Relaxed structures: ZrSeS on HfNCl

In the stack, the two sheets are strained by up to about 3% to share a cell.

The stack (Cl26Hf26N26S12Se12Zr12), relaxed in r2SCAN+rVV10:
114
Lattice="12.8954 0 0 -6.4477 11.1677 0 0 0 26.5523" pbc="T T F"
Cl 1.984 0.572 7.006
Cl 11.408 1.432 7.006
Cl 7.936 2.291 7.006
Cl 4.464 3.15 7.006
Cl 0.993 4.008 7.006
Cl -2.48 4.868 7.007
Cl 6.943 5.727 7.006
Cl 3.471 6.586 7.007
Cl 0 7.445 7.007
Cl -3.473 8.304 7.006
Cl 5.951 9.164 7.006
Cl 2.48 10.023 7.006
Cl -0.992 10.881 7.007
Hf 0 0 8.805
Hf 9.423 0.859 8.805
Hf 5.952 1.718 8.805
Hf 2.48 2.577 8.805
Hf -0.992 3.436 8.805
Hf 8.432 4.295 8.805
Hf 4.96 5.154 8.805
Hf 1.488 6.013 8.806
Hf -1.984 6.872 8.806
Hf 7.44 7.731 8.805
Hf 3.968 8.59 8.805
Hf 0.496 9.45 8.806
Hf -2.976 10.309 8.805
N 7.439 0.286 9.251
N 3.968 1.146 9.251
N 0.496 2.005 9.251
N 9.919 2.863 9.251
N 6.448 3.723 9.251
N 2.976 4.582 9.251
N -0.496 5.44 9.251
N 8.928 6.3 9.251
N 5.456 7.159 9.251
N 1.984 8.018 9.251
N -1.488 8.877 9.251
N -4.96 9.736 9.25
N 4.463 10.595 9.25
N -0.001 0 10.959
N 9.422 0.859 10.961
N 5.952 1.718 10.961
N 2.48 2.578 10.961
N -0.993 3.436 10.961
N 8.432 4.295 10.961
N 4.96 5.154 10.961
N 1.488 6.013 10.962
N -1.984 6.872 10.961
N 7.44 7.731 10.961
N 3.967 8.59 10.961
N 0.496 9.45 10.961
N -2.975 10.309 10.961
Hf 7.439 0.287 11.406
Hf 3.968 1.146 11.405
Hf 0.496 2.004 11.404
Hf 9.919 2.863 11.406
Hf 6.448 3.722 11.406
Hf 2.976 4.582 11.406
Hf -0.496 5.44 11.407
Hf 8.927 6.299 11.405
Hf 5.456 7.159 11.404
Hf 1.984 8.018 11.406
Hf -1.488 8.877 11.406
Hf -4.96 9.736 11.403
Hf 4.463 10.595 11.404
Cl 1.978 0.575 13.196
Cl 11.405 1.427 13.2
Cl 7.935 2.291 13.211
Cl 4.463 3.151 13.209
Cl 0.989 4.008 13.207
Cl -2.478 4.868 13.208
Cl 6.948 5.727 13.205
Cl 3.475 6.585 13.206
Cl 0.001 7.446 13.208
Cl -3.47 8.308 13.199
Cl 5.953 9.162 13.193
Cl 2.48 10.019 13.206
Cl -0.995 10.885 13.206
S 2.463 0.166 16.547
S 8.907 0.173 16.538
S -0.762 2.034 16.544
S 5.684 2.03 16.536
S 2.462 3.893 16.539
S 8.905 3.893 16.537
S -0.764 5.752 16.535
S 5.68 5.753 16.538
S -3.992 7.611 16.545
S 2.457 7.618 16.539
S -0.765 9.475 16.539
S 5.681 9.48 16.552
Zr 0.31 0.171 17.935
Zr 6.758 0.171 17.932
Zr 3.536 2.031 17.931
Zr 9.982 2.031 17.931
Zr 0.312 3.894 17.932
Zr 6.759 3.893 17.93
Zr -2.913 5.754 17.933
Zr 3.534 5.754 17.933
Zr 0.311 7.615 17.931
Zr 6.758 7.614 17.933
Zr -2.912 9.476 17.933
Zr 3.534 9.477 17.932
Se 4.609 0.17 19.558
Se 11.056 0.171 19.559
Se 1.385 2.032 19.557
Se 7.832 2.032 19.557
Se -1.84 3.893 19.557
Se 4.608 3.892 19.557
Se 1.384 5.754 19.558
Se 7.832 5.753 19.558
Se -1.839 7.615 19.557
Se 4.608 7.615 19.557
Se -5.063 9.476 19.558
Se 1.384 9.476 19.557
